Relaxed structures: Pnma Co2Si(001) on Cmc21 K2S3(100)

4 cells of Co2Si(001) on 1 of K2S3(100), with [010] along [001]; the film is strained by +2.9% and +0.4% in the plane and −0.9% along its normal. The learned potential PET-MAD placed the film on the substrate, for up to three pairs of terminations. DFT then relaxed up to 6 Å on each side of the interface, with the rest of the substrate held and the rest of the film rigid, and the same atoms of each slab alone.

The interface (64 Co, 20 K, 30 S and 32 Si atoms), relaxed in r2SCAN+rVV10:
146
Lattice="7.3464 0 0 0 9.8714 0 0 0 46.08" pbc="T T F"
S 6.411 2.922 7.103
S 2.736 6.957 7.102
K 1.833 4.072 8.452
K 5.508 5.798 8.453
S 5.129 2.711 8.706
S 1.448 7.155 8.699
K 0.076 0.631 8.942
K 3.741 9.236 8.955
S 6.176 3.322 10.415
S 2.492 6.549 10.416
S 2.518 1.7 10.672
S 6.189 8.175 10.668
K 3.693 4.239 12.342
K 0.023 5.631 12.343
S 4.992 7.804 12.35
K 5.321 1.024 12.384
S 1.316 2.064 12.351
K 1.644 8.848 12.387
S 2.488 1.582 14.018
S 6.161 8.29 14.018
S 6.161 3.354 14.328
S 2.488 6.518 14.328
K 7.337 0.734 15.991
S 4.983 2.903 15.991
K 1.631 3.902 15.991
K 5.304 5.969 15.991
S 1.31 6.968 15.991
K 3.664 9.138 15.991
S 6.161 3.354 17.655
S 2.488 6.518 17.655
S 2.488 1.582 17.964
S 6.161 8.29 17.964
K 3.752 4.16 19.42
S 1.287 2.164 19.589
K 7.242 5.591 19.557
K 5.41 1.144 19.691
S 5.039 7.905 19.692
K 1.69 8.92 19.718
S 2.505 1.804 21.257
S 6.29 8.297 21.32
S 6.036 3.597 21.532
K 3.471 4.34 22.974
K 4.051 9.791 23.136
K 0.094 1.43 23.168
K 6.729 5.824 23.434
S 2.169 7.251 23.405
S 1.969 3.068 25.294
S 5.649 3.056 25.269
S 5.657 8.098 25.26
S 2.019 8.16 25.291
Co 3.821 3.639 26.285
Co 0.139 3.654 26.281
Co 0.154 8.627 26.255
Co 3.841 8.662 26.292
Si 0.163 5.792 26.749
Si 3.83 5.784 26.72
Si 0.154 0.869 26.765
Si 3.824 0.905 26.759
Co 2.005 7.132 27.19
Co 5.663 7.12 27.197
Co 1.981 2.184 27.264
Co 5.667 2.195 27.274
Co 1.991 4.702 27.806
Co 5.66 4.699 27.81
Co 1.991 9.635 27.84
Co 5.668 9.638 27.819
Si 0.153 3.502 28.579
Si 3.828 3.499 28.582
Si 0.156 8.422 28.559
Si 3.829 8.427 28.577
Co 0.153 1.214 28.925
Co 3.831 1.209 28.926
Co 0.154 6.14 28.91
Co 3.826 6.141 28.897
Co 1.99 7.8 29.746
Co 5.667 7.8 29.743
Co 1.99 2.878 29.752
Co 5.664 2.875 29.757
Si 5.665 0.561 30.043
Si 1.993 5.497 30.035
Si 5.662 5.498 30.035
Si 1.991 0.573 30.052
Co 0.154 4.314 30.814
Co 3.827 4.314 30.813
Co 0.156 9.241 30.807
Co 3.827 9.242 30.81
Co 0.155 1.847 31.285
Co 3.828 1.848 31.285
Co 0.154 6.781 31.281
Co 3.829 6.781 31.277
Si 1.992 3.042 32.043
Si 5.665 3.042 32.043
Si 1.992 7.977 32.043
Si 5.665 7.977 32.043
Co 1.991 0.415 32.312
Co 5.664 0.415 32.312
Co 1.991 5.351 32.312
Co 5.664 5.351 32.312
Co 0.154 3.664 33.219
Co 3.827 3.664 33.219
Co 0.154 8.599 33.219
Co 3.827 8.599 33.219
Si 0.154 1.034 33.486
Si 3.828 1.034 33.486
Si 0.154 5.97 33.486
Si 3.828 5.97 33.486
Co 1.991 2.216 34.244
Co 5.664 2.216 34.244
Co 1.991 7.152 34.244
Co 5.664 7.152 34.244
Co 1.99 4.682 34.694
Co 5.663 4.682 34.694
Co 1.99 9.617 34.694
Co 5.663 9.617 34.694
Si 0.154 3.534 35.499
Si 3.827 3.534 35.499
Si 0.154 8.469 35.499
Si 3.827 8.469 35.499
Co 0.153 1.22 35.768
Co 3.826 1.22 35.768
Co 0.153 6.156 35.768
Co 3.826 6.156 35.768
Co 1.99 2.886 36.604
Co 5.663 2.886 36.604
Co 1.99 7.822 36.604
Co 5.663 7.822 36.604
Si 1.99 0.527 36.855
Si 5.663 0.527 36.855
Si 1.99 5.463 36.855
Si 5.663 5.463 36.855
Co 0.152 4.299 37.761
Co 3.825 4.299 37.761
Co 0.152 9.235 37.761
Co 3.825 9.235 37.761
Co 0.154 1.871 38.13
Co 3.827 1.871 38.13
Co 0.154 6.807 38.13
Co 3.827 6.807 38.13
Si 1.989 3.178 38.864
Si 5.662 3.178 38.864
Si 1.989 8.114 38.864
Si 5.662 8.114 38.864
Co 1.99 0.606 39.02
Co 5.664 0.606 39.02
Co 1.99 5.542 39.02
Co 5.664 5.542 39.02

The strained slab of Pnma Co2Si(001) alone (64 Co and 32 Si atoms), relaxed in r2SCAN+rVV10:
96
Lattice="7.3464 0 0 0 9.8714 0 0 0 25.6" pbc="T T F"
Co 0.155 3.558 6.488
Co 3.828 3.558 6.488
Co 0.155 8.493 6.489
Co 3.828 8.494 6.488
Si 0.155 1.003 6.656
Si 3.828 1.004 6.656
Si 0.155 5.939 6.656
Si 3.828 5.939 6.656
Co 1.992 2.24 7.432
Co 5.665 2.24 7.432
Co 1.992 7.175 7.432
Co 5.665 7.175 7.432
Co 1.992 4.762 7.742
Co 5.665 4.762 7.742
Co 1.992 9.698 7.742
Co 5.665 9.698 7.742
Si 0.155 3.557 8.664
Si 3.828 3.557 8.664
Si 0.155 8.493 8.664
Si 3.828 8.492 8.664
Co 0.155 1.203 8.936
Co 3.828 1.203 8.936
Co 0.155 6.139 8.935
Co 3.829 6.138 8.936
Co 1.992 2.865 9.794
Co 5.665 2.865 9.794
Co 1.992 7.8 9.794
Co 5.665 7.8 9.794
Si 1.992 0.546 10.05
Si 5.665 0.546 10.05
Si 1.992 5.481 10.05
Si 5.665 5.481 10.05
Co 0.155 4.308 10.859
Co 3.828 4.308 10.859
Co 0.155 9.244 10.859
Co 3.828 9.244 10.859
Co 0.155 1.84 11.308
Co 3.829 1.84 11.308
Co 0.155 6.775 11.308
Co 3.829 6.775 11.308
Si 1.992 3.041 12.077
Si 5.666 3.041 12.077
Si 1.992 7.977 12.077
Si 5.666 7.977 12.077
Co 1.991 0.414 12.347
Co 5.665 0.414 12.347
Co 1.991 5.35 12.347
Co 5.665 5.35 12.347
Co 0.155 3.663 13.254
Co 3.828 3.663 13.254
Co 0.155 8.599 13.254
Co 3.828 8.599 13.254
Si 0.155 1.033 13.521
Si 3.828 1.033 13.521
Si 0.155 5.969 13.521
Si 3.828 5.969 13.521
Co 1.992 2.215 14.278
Co 5.665 2.215 14.278
Co 1.992 7.151 14.278
Co 5.665 7.151 14.278
Co 1.991 4.681 14.729
Co 5.664 4.681 14.729
Co 1.991 9.617 14.729
Co 5.664 9.617 14.729
Si 0.155 3.533 15.534
Si 3.828 3.533 15.534
Si 0.155 8.469 15.534
Si 3.828 8.469 15.534
Co 0.154 1.22 15.802
Co 3.827 1.22 15.802
Co 0.154 6.155 15.802
Co 3.827 6.155 15.802
Co 1.99 2.886 16.638
Co 5.663 2.886 16.638
Co 1.99 7.821 16.638
Co 5.663 7.821 16.638
Si 1.991 0.527 16.89
Si 5.664 0.527 16.89
Si 1.991 5.463 16.89
Si 5.664 5.463 16.89
Co 0.152 4.298 17.796
Co 3.826 4.298 17.796
Co 0.152 9.234 17.796
Co 3.826 9.234 17.796
Co 0.154 1.871 18.164
Co 3.828 1.871 18.164
Co 0.154 6.806 18.164
Co 3.828 6.806 18.164
Si 1.99 3.178 18.898
Si 5.663 3.178 18.898
Si 1.99 8.113 18.898
Si 5.663 8.113 18.898
Co 1.991 0.606 19.055
Co 5.664 0.606 19.055
Co 1.991 5.541 19.055
Co 5.664 5.541 19.055
